Relaxed structures from a DFT study of a free-standing (011) film of 8 cation layers cut from polar orthorhombic (Pca21) HfO2; polar axis c, with 1 × (O replaced by NH) on each face per 37 Å² cell

They can include metastable forms, forms that only their symmetry keeps from distorting, and reference structures, such as a clean host or a free molecule. Many lattices were held, and may come from another functional. Learned potentials proposed many of the starting structures, and made any amorphous part.

A film (2 H, 16 Hf, 2 N and 30 O atoms), relaxed in r2SCAN+rVV10:
50
Lattice="5.2247 0 0 0 7.1084 0 0 0 28" pbc="T T F"
H 2.094 5.044 7.002
O 4.326 1.661 7.581
N 1.268 5.262 7.565
O 1.629 1.686 7.663
Hf 0.455 0.07 7.918
Hf 0.286 3.322 8.158
O 3.89 4.476 8.16
Hf 3.042 1.644 9.269
O 4.209 6.873 9.293
O 1.553 0.037 9.596
Hf 2.722 5.282 9.575
O 1.859 3.364 9.694
O 4.693 2.701 9.909
O 4.021 5.039 11.163
O 3.367 0.982 11.266
Hf 5.156 6.901 11.254
O 1.397 5.354 11.382
Hf 0.477 3.464 11.575
O 0.775 1.429 12.001
O 2.256 3.264 12.638
Hf 2.612 1.296 13.116
Hf 3.022 5.024 13.173
O 4.323 6.708 13.187
O 4.827 3.83 13.299
O 1.794 6.647 13.739
O 3.827 1.689 14.773
O 1.222 1.83 14.829
Hf 0.093 0.062 14.956
O 3.213 4.511 15.125
Hf 5.12 3.407 15.338
O 0.575 5.254 15.511
O 3.821 6.9 16.462
Hf 2.627 1.693 16.573
O 1.187 0.178 16.793
Hf 2.231 5.372 16.812
O 1.499 3.339 16.983
O 4.239 2.841 17.075
O 3.629 5.137 18.351
Hf 4.887 6.943 18.36
O 3.066 1.028 18.549
N 1.045 5.384 18.609
Hf 5.11 3.589 18.876
O 0.504 1.573 19.087
Hf 2.432 5.202 20.115
Hf 2.182 1.682 20.19
O 3.62 3.298 20.211
O 4.323 6.413 20.36
O 1.208 3.568 20.528
H 5.041 6.551 20.998
O 1.836 6.985 20.996

A film (2 H, 16 Hf, 2 N and 30 O atoms), relaxed in r2SCAN+rVV10:
50
Lattice="5.2247 0 0 0 7.1084 0 0 0 28.2" pbc="T T F"
H 2.418 1.816 6.996
N 1.674 1.68 7.674
O 4.345 1.635 7.843
Hf 0.465 0.025 8.122
O 1.213 5.245 8.055
O 3.87 4.457 8.294
Hf 0.297 3.326 8.387
Hf 3.042 1.632 9.495
O 4.192 6.85 9.502
Hf 2.726 5.258 9.727
O 1.528 0.092 9.797
O 1.866 3.333 9.904
O 4.693 2.714 10.114
O 4.002 5.025 11.359
O 3.365 0.981 11.48
Hf 5.145 6.885 11.458
O 1.386 5.348 11.553
Hf 0.469 3.464 11.783
O 0.765 1.423 12.2
O 2.24 3.26 12.851
Hf 2.595 1.291 13.322
Hf 3.013 5.02 13.371
O 4.315 6.698 13.392
O 4.816 3.826 13.504
O 1.778 6.637 13.933
O 3.813 1.681 14.979
O 1.208 1.82 15.035
Hf 0.08 0.053 15.161
O 3.205 4.51 15.328
Hf 5.107 3.401 15.543
O 0.567 5.246 15.714
O 3.811 6.892 16.669
Hf 2.615 1.685 16.78
O 1.178 0.168 16.998
Hf 2.221 5.363 17.017
O 1.487 3.331 17.186
O 4.226 2.837 17.28
O 3.617 5.131 18.56
Hf 4.877 6.935 18.567
O 3.056 1.022 18.756
N 1.033 5.375 18.815
Hf 5.097 3.581 19.083
O 0.494 1.566 19.29
Hf 2.42 5.194 20.322
Hf 2.171 1.675 20.397
O 3.608 3.291 20.419
O 4.311 6.408 20.568
O 1.196 3.561 20.735
H 5.03 6.545 21.204
O 1.822 6.978 21.202

A film (2 H, 16 Hf, 2 N and 30 O atoms), relaxed in r2SCAN+rVV10:
50
Lattice="5.2247 0 0 0 7.1084 0 0 0 28.2" pbc="T T F"
H 1.974 5.101 7.011
O 4.155 1.667 7.618
N 1.14 5.281 7.574
O 1.462 1.695 7.704
Hf 0.291 0.071 7.972
Hf 0.14 3.347 8.148
O 3.791 4.595 8.127
Hf 2.883 1.64 9.315
O 4.102 6.924 9.4
O 1.465 0.042 9.611
Hf 2.585 5.305 9.558
O 1.704 3.387 9.701
O 4.487 2.792 9.876
O 3.804 5.079 11.204
O 1.212 5.354 11.339
O 3.308 1.064 11.409
Hf 5.071 6.991 11.376
Hf 0.173 3.562 11.545
O 0.763 1.58 11.868
O 4.082 3.321 13.045
Hf 2.485 1.718 13.175
O 1.493 3.58 13.172
Hf 2.797 5.184 13.152
O 4.524 6.417 13.241
O 1.866 6.883 13.637
O 3.816 1.509 14.765
O 1.204 1.805 14.947
Hf 5.063 3.402 15.019
Hf 0.157 7.086 15.039
O 3.324 4.62 15.054
O 0.756 5.124 15.417
Hf 2.753 1.641 16.599
O 4.001 6.815 16.577
O 1.393 0.041 16.762
O 4.505 2.828 16.857
Hf 2.379 5.28 16.85
O 1.803 3.299 17.196
O 3.83 4.979 18.354
O 3.326 1.169 18.489
Hf 4.989 6.858 18.499
N 1.215 5.342 18.717
Hf 0.159 3.45 18.777
O 0.786 1.433 19.081
Hf 2.708 5.054 20.106
Hf 2.496 1.581 20.197
O 3.913 3.217 20.228
O 4.101 6.65 20.33
O 1.483 3.377 20.481
O 1.75 6.872 21.136
H 0.775 6.821 21.189

A film (2 H, 16 Hf, 2 N and 30 O atoms), relaxed in r2SCAN+rVV10:
50
Lattice="5.2247 0 0 0 7.1084 0 0 0 28.9" pbc="T T F"
H 4.482 5.076 7.013
N 5.116 5.076 7.809
O 2.392 1.523 7.92
O 5.182 1.523 8.035
O 2.371 5.077 8.015
Hf 1.247 3.285 8.332
Hf 1.246 6.869 8.332
Hf 3.792 1.522 9.487
Hf 3.8 5.077 9.507
O 2.706 3.28 9.753
O 2.706 6.873 9.753
O 0.009 3.36 9.904
O 0.008 6.793 9.903
O 4.177 1.521 11.605
O 4.175 5.078 11.643
O 1.461 1.523 11.749
O 1.47 5.075 11.758
Hf 0.428 3.303 11.976
Hf 0.427 6.85 11.977
Hf 2.937 1.521 13.241
Hf 2.93 5.078 13.255
O 1.889 3.296 13.479
O 1.892 6.856 13.471
O 4.399 3.288 13.575
O 4.405 6.864 13.579
O 3.391 1.511 15.321
O 3.396 5.087 15.325
O 0.678 1.519 15.428
O 0.681 5.079 15.421
Hf 4.864 3.298 15.645
Hf 4.858 6.855 15.659
Hf 2.143 1.526 16.922
Hf 2.141 5.072 16.923
O 1.1 3.3 17.142
O 1.108 6.852 17.151
O 3.618 3.298 17.257
O 3.617 6.854 17.295
O 2.56 1.582 18.997
O 2.559 5.016 18.997
O 5.086 1.502 19.147
O 5.086 5.095 19.147
Hf 3.992 3.298 19.393
Hf 3.999 6.853 19.413
Hf 1.32 1.507 20.568
Hf 1.32 5.091 20.567
O 0.195 3.298 20.886
O 2.608 6.853 20.865
O 0.173 6.853 20.98
N 2.675 3.299 21.091
H 3.309 3.299 21.887
